Relaxed structures from a DFT study of Ag on Mo's site in free-standing monolayer 2H-MoS2

They can include metastable forms and reference structures, such as a clean host or a free molecule. Learned potentials proposed many of the starting structures, and made any amorphous part.

A slab (AgMo35S72, net moment 1 μB), relaxed in rev-vdW-DF2:
108
Lattice="19.0201 0 0 -9.5101 16.4719 0 0 0 19" pbc="T T F"
S 7.604 15.372 7.82
S 0.023 2.029 7.946
S -7.741 15.477 7.944
S 3.183 1.838 8.047
S 6.352 1.84 8.036
S 9.511 1.836 8.032
S 12.677 1.837 8.017
S 15.876 1.822 8.017
S -1.592 4.631 8.02
S 1.611 4.624 8.032
S 4.77 4.581 8.036
S 7.932 4.579 8.034
S 11.095 4.578 8.027
S 14.264 4.575 8.018
S -3.171 7.335 8.019
S 0.003 7.339 8.023
S 3.174 7.331 8.027
S 6.345 7.319 8.032
S 9.513 7.319 8.027
S 12.679 7.32 8.024
S 4.734 10.043 8.019
S -4.743 10.057 8.019
S -1.584 10.067 8.023
S 1.575 10.062 8.024
S 7.929 10.06 8.016
S 11.095 10.065 8.017
S 6.27 12.737 8.006
S -6.295 12.777 8.019
S -3.153 12.805 8.022
S -0.009 12.805 8.024
S 3.13 12.788 8.01
S 9.516 12.837 8.016
S 4.657 15.534 8.006
S -4.701 15.556 8.031
S -1.575 15.555 8.027
S 1.555 15.55 8.02
Ag 9.355 16.382 9.235
Mo 7.843 13.714 9.542
Mo 6.288 16.407 9.544
Mo 6.371 0.004 9.601
Mo 9.507 0.001 9.599
Mo 12.639 0.002 9.583
Mo 11.101 2.749 9.595
Mo 14.278 2.738 9.579
Mo -1.541 2.799 9.581
Mo 1.605 2.802 9.606
Mo 4.769 2.753 9.608
Mo 7.934 2.752 9.604
Mo -3.181 5.511 9.586
Mo 0.004 5.523 9.595
Mo 3.189 5.516 9.601
Mo 6.35 5.496 9.604
Mo 9.516 5.494 9.599
Mo 12.683 5.489 9.592
Mo -4.754 8.236 9.592
Mo -1.585 8.243 9.594
Mo 1.585 8.242 9.598
Mo 4.754 8.233 9.599
Mo 7.931 8.239 9.595
Mo 11.096 8.239 9.592
Mo 6.321 10.945 9.583
Mo -6.328 10.962 9.585
Mo -3.164 10.978 9.594
Mo -0.004 10.979 9.596
Mo 3.155 10.972 9.592
Mo 9.51 10.996 9.578
Mo -7.857 13.738 9.58
Mo -4.725 13.714 9.594
Mo -1.58 13.723 9.598
Mo 1.569 13.718 9.592
Mo 4.703 13.696 9.574
Mo -6.281 16.462 9.605
S 15.888 1.793 11.113
S 6.301 12.773 11.129
S 9.497 12.863 11.112
S 4.702 15.542 11.129
S 3.172 1.831 11.168
S 6.353 1.836 11.175
S 9.52 1.834 11.168
S 12.693 1.833 11.155
S 0.007 1.983 11.18
S -1.597 4.614 11.152
S 1.603 4.623 11.167
S 4.767 4.584 11.175
S 7.936 4.582 11.172
S 11.103 4.578 11.165
S 14.271 4.563 11.154
S -3.173 7.328 11.162
S -0.002 7.337 11.169
S 3.173 7.334 11.173
S 6.349 7.328 11.168
S 9.516 7.326 11.164
S 12.68 7.321 11.16
S -4.75 10.06 11.162
S -1.586 10.066 11.167
S 1.578 10.066 11.168
S 4.743 10.057 11.165
S 7.934 10.076 11.155
S 11.087 10.077 11.153
S -6.313 12.782 11.151
S -3.157 12.802 11.168
S -0.004 12.806 11.168
S 3.147 12.798 11.163
S 7.721 15.439 11.179
S -7.791 15.487 11.178
S -4.706 15.548 11.167
S -1.573 15.553 11.173
S 1.572 15.551 11.165

A slab (AgMo35S72, charge -1, net moment 4 μB), relaxed in rev-vdW-DF2:
108
Lattice="19.0201 0 0 -9.5101 16.4719 0 0 0 19" pbc="T T F"
S 6.344 1.831 7.937
S 9.512 1.831 7.937
S 12.68 1.83 7.937
S -0.014 2.007 7.874
S -1.594 4.635 7.925
S 1.592 4.627 7.928
S 4.758 4.579 7.936
S 7.927 4.577 7.937
S 11.096 4.576 7.937
S 14.264 4.576 7.937
S -3.172 7.335 7.933
S 0 7.346 7.931
S 3.171 7.334 7.933
S 6.341 7.323 7.937
S 9.511 7.322 7.937
S 12.679 7.321 7.937
S -4.743 10.057 7.933
S -1.581 10.068 7.932
S 1.58 10.069 7.932
S 4.742 10.059 7.932
S 7.925 10.067 7.936
S 11.095 10.066 7.937
S -6.294 12.775 7.926
S -3.148 12.798 7.931
S 0 12.806 7.932
S 3.149 12.799 7.931
S 6.301 12.779 7.935
S -7.775 15.456 7.873
S -4.705 15.537 7.927
S 1.572 15.55 7.933
S 4.707 15.539 7.934
S 7.788 15.478 7.894
S -1.573 15.551 7.933
S 3.164 1.827 7.952
S 15.864 1.817 7.954
S 9.506 12.831 7.954
Ag 0.217 0.121 9.494
Mo 4.759 2.748 9.503
Mo 7.928 2.746 9.504
Mo 11.096 2.746 9.504
Mo 14.265 2.745 9.504
Mo -1.601 2.833 9.503
Mo 1.594 2.823 9.501
Mo -3.177 5.516 9.504
Mo -0.001 5.531 9.503
Mo 3.176 5.514 9.503
Mo 6.342 5.493 9.504
Mo 9.511 5.492 9.504
Mo 12.68 5.492 9.504
Mo -4.754 8.237 9.504
Mo -1.585 8.248 9.504
Mo 1.584 8.248 9.504
Mo 4.752 8.237 9.504
Mo 7.925 8.237 9.504
Mo 11.096 8.236 9.504
Mo -6.321 10.963 9.504
Mo -3.16 10.975 9.504
Mo -0.001 10.981 9.504
Mo 3.158 10.975 9.504
Mo 6.32 10.96 9.504
Mo 9.509 10.983 9.504
Mo -7.857 13.671 9.503
Mo -4.72 13.706 9.503
Mo -1.575 13.72 9.504
Mo 1.574 13.719 9.504
Mo 4.72 13.706 9.504
Mo 7.863 13.697 9.506
Mo -6.265 16.44 9.501
Mo 6.283 16.433 9.505
Mo -3.146 16.466 9.503
Mo 0 16.469 9.504
Mo 3.142 16.465 9.504
S 3.163 1.826 11.052
S 6.344 1.831 11.07
S 9.512 1.831 11.071
S 12.68 1.83 11.072
S 15.865 1.818 11.053
S -0.014 2.001 11.126
S -1.594 4.633 11.081
S 1.592 4.625 11.078
S 4.757 4.578 11.07
S 7.927 4.577 11.07
S 11.096 4.576 11.071
S 14.264 4.576 11.071
S -3.172 7.335 11.075
S 0 7.345 11.076
S 3.171 7.333 11.074
S 6.341 7.322 11.071
S 9.511 7.322 11.071
S 12.679 7.321 11.072
S -4.744 10.058 11.075
S -1.581 10.068 11.076
S 1.58 10.068 11.076
S 4.742 10.058 11.075
S 7.925 10.067 11.071
S 11.095 10.066 11.071
S -6.294 12.776 11.081
S -3.148 12.799 11.076
S 0 12.806 11.076
S 3.149 12.799 11.077
S 6.301 12.778 11.074
S 9.507 12.831 11.054
S -7.781 15.459 11.127
S -4.707 15.538 11.079
S 1.572 15.55 11.075
S 4.707 15.539 11.074
S 7.786 15.476 11.117
S -1.573 15.551 11.075

A slab (AgMo35S72, charge -2, net moment 1 μB), relaxed in rev-vdW-DF2:
108
Lattice="19.0201 0 0 -9.5101 16.4719 0 0 0 19" pbc="T T F"
S 6.34 1.829 7.934
S 9.511 1.828 7.936
S 12.681 1.827 7.935
S -0.024 2.042 7.877
S -1.598 4.65 7.92
S 1.591 4.642 7.924
S 4.754 4.576 7.934
S 7.925 4.575 7.936
S 11.096 4.575 7.937
S 14.265 4.574 7.936
S -3.172 7.34 7.93
S 3.17 7.339 7.93
S 6.339 7.323 7.936
S 9.51 7.321 7.937
S 12.681 7.32 7.936
S -0.001 7.355 7.927
S -4.74 10.055 7.93
S -1.579 10.07 7.929
S 1.58 10.072 7.93
S 4.741 10.06 7.931
S 7.923 10.066 7.936
S 11.095 10.064 7.936
S -6.286 12.765 7.92
S -3.142 12.794 7.927
S 0.002 12.805 7.93
S 3.148 12.798 7.929
S 6.299 12.779 7.934
S -7.759 15.432 7.879
S -4.697 15.529 7.924
S -1.57 15.547 7.93
S 1.573 15.547 7.931
S 4.705 15.536 7.933
S 7.798 15.483 7.92
S 3.154 1.821 7.956
S 15.867 1.815 7.957
S 9.506 12.829 7.955
Ag 0.331 0.195 9.5
Mo 4.754 2.745 9.5
Mo 7.926 2.743 9.501
Mo 11.095 2.743 9.503
Mo 14.264 2.743 9.503
Mo 1.586 2.845 9.5
Mo -1.609 2.857 9.502
Mo -3.178 5.525 9.502
Mo -0.004 5.545 9.501
Mo 3.175 5.521 9.501
Mo 6.339 5.492 9.501
Mo 9.51 5.49 9.502
Mo 12.681 5.492 9.503
Mo -4.752 8.238 9.502
Mo 4.75 8.239 9.502
Mo 7.924 8.236 9.503
Mo 11.097 8.235 9.503
Mo -1.585 8.253 9.502
Mo 1.583 8.253 9.502
Mo -6.315 10.958 9.502
Mo -3.156 10.973 9.502
Mo -0.001 10.981 9.503
Mo 3.156 10.976 9.503
Mo 6.316 10.959 9.504
Mo 9.508 10.979 9.503
Mo -7.846 13.649 9.502
Mo -4.712 13.697 9.501
Mo -1.572 13.717 9.502
Mo 1.573 13.717 9.503
Mo 4.714 13.703 9.504
Mo 7.862 13.696 9.504
Mo -6.256 16.423 9.5
Mo 6.283 16.425 9.504
Mo -3.142 16.461 9.501
Mo 0 16.465 9.502
Mo 3.139 16.462 9.504
S 3.154 1.821 11.045
S 15.868 1.816 11.049
S 6.339 1.829 11.067
S 9.51 1.828 11.068
S 12.68 1.828 11.071
S -0.023 2.04 11.123
S -1.597 4.649 11.084
S 1.591 4.641 11.078
S 4.754 4.575 11.068
S 7.924 4.574 11.067
S 11.096 4.575 11.068
S 14.265 4.575 11.069
S -3.172 7.34 11.075
S 3.169 7.338 11.074
S 6.338 7.321 11.068
S 9.51 7.321 11.068
S 12.681 7.32 11.069
S -0.001 7.354 11.076
S -4.74 10.056 11.075
S -1.58 10.07 11.076
S 1.579 10.071 11.076
S 4.74 10.059 11.075
S 7.923 10.066 11.071
S 11.096 10.064 11.069
S -6.285 12.765 11.083
S -3.143 12.795 11.076
S 0.001 12.805 11.075
S 3.147 12.798 11.078
S 6.299 12.778 11.074
S 9.508 12.829 11.051
S -7.761 15.434 11.121
S -4.698 15.53 11.078
S -1.572 15.548 11.073
S 1.572 15.547 11.075
S 4.705 15.536 11.075
S 7.798 15.483 11.089
